Relaxed structures: I41/amd WB(001) on P63/mmc Ru(10-10)

6 cells of WB(001) on 5 of Ru(10-10), with [2-10] along [2-423]; the film is strained by +1.8% and −3.4% in the plane and +0.9% along its normal. The learned potential PET-MAD placed the film on the substrate, for up to three pairs of terminations. DFT then relaxed up to 6 Å on each side of the interface, with the rest of the substrate held and the rest of the film rigid, and the same atoms of each slab alone.

The interface (36 B, 50 Ru and 36 W atoms), relaxed in r2SCAN+rVV10:
122
Lattice="-5.3983 4.2669 0 -2.6992 -8.5338 0 0 0 36" pbc="T T F"
Ru -5.397 -5.338 6.555
Ru -2.698 -5.338 6.555
Ru -5.397 -1.071 6.555
Ru -2.698 -1.071 6.555
Ru -5.397 3.196 6.555
Ru -6.746 -3.204 7.216
Ru -4.047 -3.204 7.216
Ru -1.348 -3.204 7.216
Ru -4.047 1.063 7.216
Ru -1.348 1.063 7.216
Ru -4.05 -5.335 8.74
Ru -6.749 -1.068 8.74
Ru -4.05 -1.068 8.74
Ru -1.35 -1.068 8.74
Ru -4.05 3.199 8.74
Ru -2.699 -7.469 9.51
Ru -5.399 -3.202 9.51
Ru -2.699 -3.202 9.51
Ru -5.399 1.065 9.51
Ru -2.699 1.065 9.51
Ru -5.399 -5.334 11.094
Ru -2.7 -5.334 11.094
Ru -5.399 -1.067 11.094
Ru -2.7 -1.067 11.094
Ru -5.399 3.2 11.094
Ru -6.755 -3.196 11.855
Ru -4.047 -3.199 11.859
Ru -1.35 -3.201 11.86
Ru -4.051 1.064 11.859
Ru -1.344 1.061 11.855
Ru -6.723 -5.329 13.427
Ru -4.075 -5.339 13.427
Ru -4.049 -1.067 13.448
Ru -6.757 -1.058 13.458
Ru -1.341 -1.077 13.458
Ru -2.7 -7.468 14.176
Ru -5.411 -3.196 14.153
Ru -2.732 -3.212 14.188
Ru -5.366 1.078 14.188
Ru -2.687 1.062 14.153
Ru -2.704 -1.111 15.738
Ru -5.394 -1.024 15.739
Ru -5.399 -5.334 15.762
Ru -2.766 -5.298 15.757
Ru -5.332 3.164 15.756
Ru -4.137 -3.198 16.454
Ru -1.35 -3.2 16.474
Ru -6.784 -3.04 16.456
Ru -1.314 0.906 16.456
Ru -3.961 1.064 16.453
B -5.346 -1.822 17.884
B -2.75 -0.311 17.884
B -4.011 -4.637 18.056
B -4.085 2.504 18.056
B -2.699 -7.467 18.153
B -1.349 -3.2 18.45
W -1.998 -5.333 18.524
W -0.7 -1.067 18.525
W -4.767 -6.701 18.676
W -6.028 -3.966 18.676
W -3.331 -2.429 18.709
W -4.764 0.296 18.709
W -2.698 -7.467 20.443
W -5.396 -1.802 20.436
W -2.7 -0.33 20.436
W -4.022 -4.617 20.473
W -4.074 2.483 20.473
W -1.349 -3.2 20.573
B -4.726 -6.743 21.155
B -2.021 -5.348 21.16
B -6.069 -3.923 21.155
B -3.377 -2.475 21.173
B -0.677 -1.052 21.16
B -4.719 0.342 21.173
B -5.397 -5.333 22.208
B -6.75 -2.492 22.194
B -4.048 -1.067 22.196
B -1.345 0.359 22.194
B -2.7 -3.919 22.26
B -5.395 1.786 22.26
W -3.37 -6.059 22.928
W -7.424 -4.607 22.928
W -4.727 -3.197 22.924
W -2.029 -1.753 22.943
W -6.066 -0.38 22.943
W -3.368 1.064 22.924
W -5.398 -5.333 24.715
W -2.699 -3.911 24.715
W -6.747 -2.489 24.715
W -4.048 -1.067 24.715
W -1.349 0.356 24.715
W -5.398 1.778 24.715
B -3.373 -6.044 25.428
B -7.422 -4.622 25.428
B -4.723 -3.2 25.428
B -2.023 -1.777 25.428
B -6.072 -0.355 25.428
B -3.373 1.067 25.428
B -4.723 -6.756 26.504
B -2.024 -5.333 26.504
B -6.073 -3.911 26.504
B -3.374 -2.489 26.504
B -0.674 -1.067 26.504
B -4.723 0.356 26.504
W -2.698 -7.468 27.149
W -4.048 -4.624 27.149
W -1.348 -3.201 27.149
W -5.397 -1.779 27.149
W -2.698 -0.357 27.149
W -4.048 2.488 27.149
W -4.719 -6.754 28.983
W -2.02 -5.332 28.983
W -6.069 -3.909 28.983
W -3.369 -2.487 28.983
W -0.67 -1.065 28.983
W -4.719 0.357 28.983
B -2.696 -7.466 29.473
B -4.046 -4.622 29.473
B -1.347 -3.199 29.473
B -5.396 -1.777 29.473
B -2.697 -0.355 29.473
B -4.046 2.49 29.473

The strained slab of I41/amd WB(001) alone (36 B and 36 W atoms), relaxed in r2SCAN+rVV10:
72
Lattice="-5.3983 4.2669 0 -2.6992 -8.5338 0 0 0 25.6" pbc="T T F"
B -2.698 -7.466 7.154
B -4.047 -4.621 7.154
B -1.348 -3.199 7.154
B -5.397 -1.777 7.154
B -2.698 -0.354 7.154
B -4.047 2.49 7.154
W -4.722 -6.755 7.627
W -2.023 -5.333 7.627
W -6.072 -3.91 7.627
W -3.372 -2.488 7.627
W -0.673 -1.066 7.627
W -4.722 0.357 7.627
W -2.698 -7.466 9.453
W -4.047 -4.621 9.453
W -1.348 -3.199 9.453
W -5.397 -1.777 9.453
W -2.698 -0.354 9.453
W -4.047 2.49 9.453
B -4.722 -6.755 10.132
B -2.023 -5.333 10.132
B -6.072 -3.91 10.132
B -3.373 -2.488 10.132
B -0.673 -1.066 10.132
B -4.722 0.357 10.132
B -5.397 -5.333 11.198
B -2.698 -3.91 11.198
B -6.747 -2.488 11.198
B -4.047 -1.066 11.198
B -1.348 0.357 11.198
B -5.397 1.779 11.198
W -3.372 -6.044 11.899
W -7.421 -4.622 11.899
W -4.722 -3.199 11.899
W -2.023 -1.777 11.899
W -6.072 -0.355 11.899
W -3.372 1.068 11.899
W -5.397 -5.333 13.69
W -2.698 -3.911 13.69
W -6.747 -2.488 13.69
W -4.048 -1.066 13.69
W -1.348 0.356 13.69
W -5.397 1.779 13.69
B -3.373 -6.044 14.403
B -7.421 -4.621 14.403
B -4.722 -3.199 14.403
B -2.023 -1.777 14.403
B -6.072 -0.354 14.403
B -3.372 1.068 14.403
B -4.723 -6.755 15.479
B -2.023 -5.333 15.479
B -6.072 -3.911 15.479
B -3.373 -2.488 15.479
B -0.674 -1.066 15.479
B -4.723 0.356 15.479
W -2.697 -7.468 16.124
W -4.047 -4.623 16.124
W -1.348 -3.201 16.124
W -5.396 -1.778 16.124
W -2.697 -0.356 16.124
W -4.047 2.488 16.124
W -4.718 -6.753 17.957
W -2.019 -5.331 17.957
W -6.068 -3.909 17.957
W -3.369 -2.487 17.957
W -0.67 -1.064 17.957
W -4.718 0.358 17.957
B -2.696 -7.466 18.448
B -4.045 -4.621 18.448
B -1.346 -3.199 18.448
B -5.395 -1.776 18.448
B -2.696 -0.354 18.448
B -4.045 2.49 18.448
